Relaxed structures from a DFT study of CH2CHC adsorbed on Mo(321)

They can include metastable forms and reference structures, such as a clean host or a free molecule. Learned potentials proposed many of the starting structures, and made any amorphous part.

A slab (C3H3Mo66), relaxed in rev-vdW-DF2 with the first 30 atoms held:
72
Lattice="9.9571 0 0 -1.9914 11.1768 0 0 0 25" pbc="T T F"
Mo 0 0 6
Mo 7.966 1.863 6
Mo 5.974 3.726 6
Mo 3.983 5.588 6
Mo 1.991 7.451 6
Mo 0 9.314 6
Mo 2.987 0.532 6.841
Mo 0.996 2.395 6.841
Mo 8.961 4.258 6.841
Mo 6.97 6.121 6.841
Mo 4.978 7.983 6.841
Mo 2.987 9.846 6.841
Mo 5.974 1.065 7.683
Mo 3.983 2.927 7.683
Mo 1.991 4.79 7.683
Mo 0 6.653 7.683
Mo 7.966 8.516 7.683
Mo 5.974 10.379 7.683
Mo 8.961 1.597 8.525
Mo 6.97 3.46 8.525
Mo 4.978 5.322 8.525
Mo 2.987 7.185 8.525
Mo 0.996 9.048 8.525
Mo -0.996 10.911 8.525
Mo 3.983 0.266 9.366
Mo 1.991 2.129 9.366
Mo 0 3.992 9.366
Mo 7.966 5.854 9.366
Mo 5.974 7.717 9.366
Mo 3.983 9.58 9.366
Mo 6.99 0.792 10.221
Mo 5 2.66 10.216
Mo 3.006 4.513 10.217
Mo 1.015 6.375 10.213
Mo -0.987 8.243 10.22
Mo 6.977 10.107 10.186
Mo 0.037 1.303 11.073
Mo 8.002 3.17 11.071
Mo 6.014 5.03 11.075
Mo 4.021 6.891 11.065
Mo 2.033 8.767 11.062
Mo 0.038 10.614 11.072
Mo 5.033 0.003 11.884
Mo 3.023 1.825 11.913
Mo 1.026 3.702 11.909
Mo -0.969 5.569 11.924
Mo 6.994 7.452 11.904
Mo 4.998 9.315 11.874
Mo 0.089 7.933 12.748
Mo 7.989 0.51 12.782
Mo 5.995 2.396 12.778
Mo 3.999 4.233 12.765
Mo 2.024 6.1 12.777
Mo 7.96 9.838 12.754
Mo 0.95 1.129 13.51
Mo 8.929 2.938 13.489
Mo 6.925 4.814 13.487
Mo 4.986 6.652 13.477
Mo 3.005 8.544 13.463
Mo 0.94 10.353 13.536
Mo 3.953 1.544 14.222
Mo 1.965 3.432 14.223
Mo -0.035 5.295 14.229
Mo 3.943 10.883 14.232
Mo 8.014 7.323 14.302
Mo 5.848 9.037 14.298
C -0.696 9.28 14.406
C -1.09 8.82 15.705
H 7.011 9.885 15.831
C 7.445 8.846 16.007
H -0.349 8.49 16.443
H 7.123 8.458 16.982

A slab (C3H3Mo66), relaxed in rev-vdW-DF2 with the first 30 atoms held:
72
Lattice="9.9571 0 0 -1.9914 11.1768 0 0 0 25" pbc="T T F"
Mo 0 0 6
Mo 7.966 1.863 6
Mo 5.974 3.726 6
Mo 3.983 5.588 6
Mo 1.991 7.451 6
Mo 0 9.314 6
Mo 2.987 0.532 6.841
Mo 0.996 2.395 6.841
Mo 8.961 4.258 6.841
Mo 6.97 6.121 6.841
Mo 4.978 7.983 6.841
Mo 2.987 9.846 6.841
Mo 5.974 1.065 7.683
Mo 3.983 2.927 7.683
Mo 1.991 4.79 7.683
Mo 0 6.653 7.683
Mo 7.966 8.516 7.683
Mo 5.974 10.379 7.683
Mo 8.961 1.597 8.525
Mo 6.97 3.46 8.525
Mo 4.978 5.322 8.525
Mo 2.987 7.185 8.525
Mo 0.996 9.048 8.525
Mo -0.996 10.911 8.525
Mo 3.983 0.266 9.366
Mo 1.991 2.129 9.366
Mo 0 3.992 9.366
Mo 7.966 5.854 9.366
Mo 5.974 7.717 9.366
Mo 3.983 9.58 9.366
Mo 6.98 0.799 10.207
Mo 4.994 2.668 10.195
Mo 3.008 4.515 10.227
Mo 1.015 6.38 10.215
Mo -0.976 8.238 10.221
Mo 6.989 10.091 10.198
Mo 0.056 1.317 11.057
Mo 8.003 3.164 11.081
Mo 6.013 5.03 11.08
Mo 4.02 6.894 11.075
Mo 2.033 8.751 11.073
Mo 0.033 10.61 11.053
Mo 4.988 0.005 11.85
Mo 3.027 1.853 11.909
Mo 1.037 3.723 11.894
Mo -0.959 5.549 11.919
Mo 6.994 7.432 11.919
Mo 4.993 9.295 11.937
Mo 8.038 0.467 12.672
Mo 5.971 2.373 12.81
Mo 4.008 4.246 12.784
Mo 2.011 6.118 12.782
Mo 0.008 7.954 12.767
Mo 7.99 9.826 12.782
Mo 0.999 1.087 13.454
Mo 8.886 2.873 13.546
Mo 6.929 4.877 13.509
Mo 4.944 6.68 13.498
Mo 2.947 8.501 13.488
Mo 1.02 10.386 13.463
Mo 1.934 3.431 14.219
Mo -0.029 5.267 14.229
Mo 7.94 7.171 14.238
Mo 3.894 1.572 14.261
Mo 5.957 9.097 14.289
Mo 3.997 10.995 14.287
C 7.351 1.596 14.411
C 7.167 1.019 15.721
H 6.664 10.604 15.679
C 5.579 10.803 15.949
H 6.706 1.592 16.534
H 5.332 10.403 16.94

A slab (C3H3Mo66), relaxed in rev-vdW-DF2 with the first 30 atoms held:
72
Lattice="9.9571 0 0 -1.9914 11.1768 0 0 0 25" pbc="T T F"
Mo 0 0 6
Mo 7.966 1.863 6
Mo 5.974 3.726 6
Mo 3.983 5.588 6
Mo 1.991 7.451 6
Mo 0 9.314 6
Mo 2.987 0.532 6.841
Mo 0.996 2.395 6.841
Mo 8.961 4.258 6.841
Mo 6.97 6.121 6.841
Mo 4.978 7.983 6.841
Mo 2.987 9.846 6.841
Mo 5.974 1.065 7.683
Mo 3.983 2.927 7.683
Mo 1.991 4.79 7.683
Mo 0 6.653 7.683
Mo 7.966 8.516 7.683
Mo 5.974 10.379 7.683
Mo 8.961 1.597 8.525
Mo 6.97 3.46 8.525
Mo 4.978 5.322 8.525
Mo 2.987 7.185 8.525
Mo 0.996 9.048 8.525
Mo -0.996 10.911 8.525
Mo 3.983 0.266 9.366
Mo 1.991 2.129 9.366
Mo 0 3.992 9.366
Mo 7.966 5.854 9.366
Mo 5.974 7.717 9.366
Mo 3.983 9.58 9.366
Mo 6.987 0.797 10.21
Mo 4.984 2.661 10.227
Mo 3.003 4.511 10.208
Mo 1.014 6.38 10.223
Mo -0.971 8.246 10.208
Mo 6.987 10.111 10.207
Mo 0.033 1.313 11.063
Mo 7.995 3.182 11.083
Mo 6.014 5.027 11.08
Mo 4.019 6.882 11.067
Mo 2.033 8.755 11.065
Mo 0.043 10.623 11.066
Mo 2.994 1.828 11.905
Mo 1.016 3.724 11.877
Mo -0.942 5.578 11.885
Mo 7.018 7.421 11.908
Mo 5.027 9.311 11.894
Mo 3.026 11.139 11.893
Mo 7.992 0.536 12.768
Mo 5.992 2.322 12.765
Mo 3.971 4.247 12.837
Mo 2.004 6.101 12.751
Mo 0.019 7.97 12.774
Mo 8.002 9.836 12.751
Mo 0.967 1.085 13.473
Mo 8.957 2.956 13.488
Mo 4.995 6.766 13.507
Mo 2.975 8.537 13.481
Mo 0.964 10.386 13.495
Mo 6.888 4.768 13.595
Mo 3.991 1.495 14.234
Mo -0.025 5.291 14.198
Mo 7.965 7.176 14.207
Mo 5.98 9.094 14.223
Mo 3.968 10.869 14.241
Mo 2.037 3.401 14.329
C 5.113 4.857 14.585
C 3.973 4.474 15.359
H 3.383 5.308 15.773
C 3.658 3.145 15.896
H 4.573 2.485 16.008
H 3.099 3.124 16.843
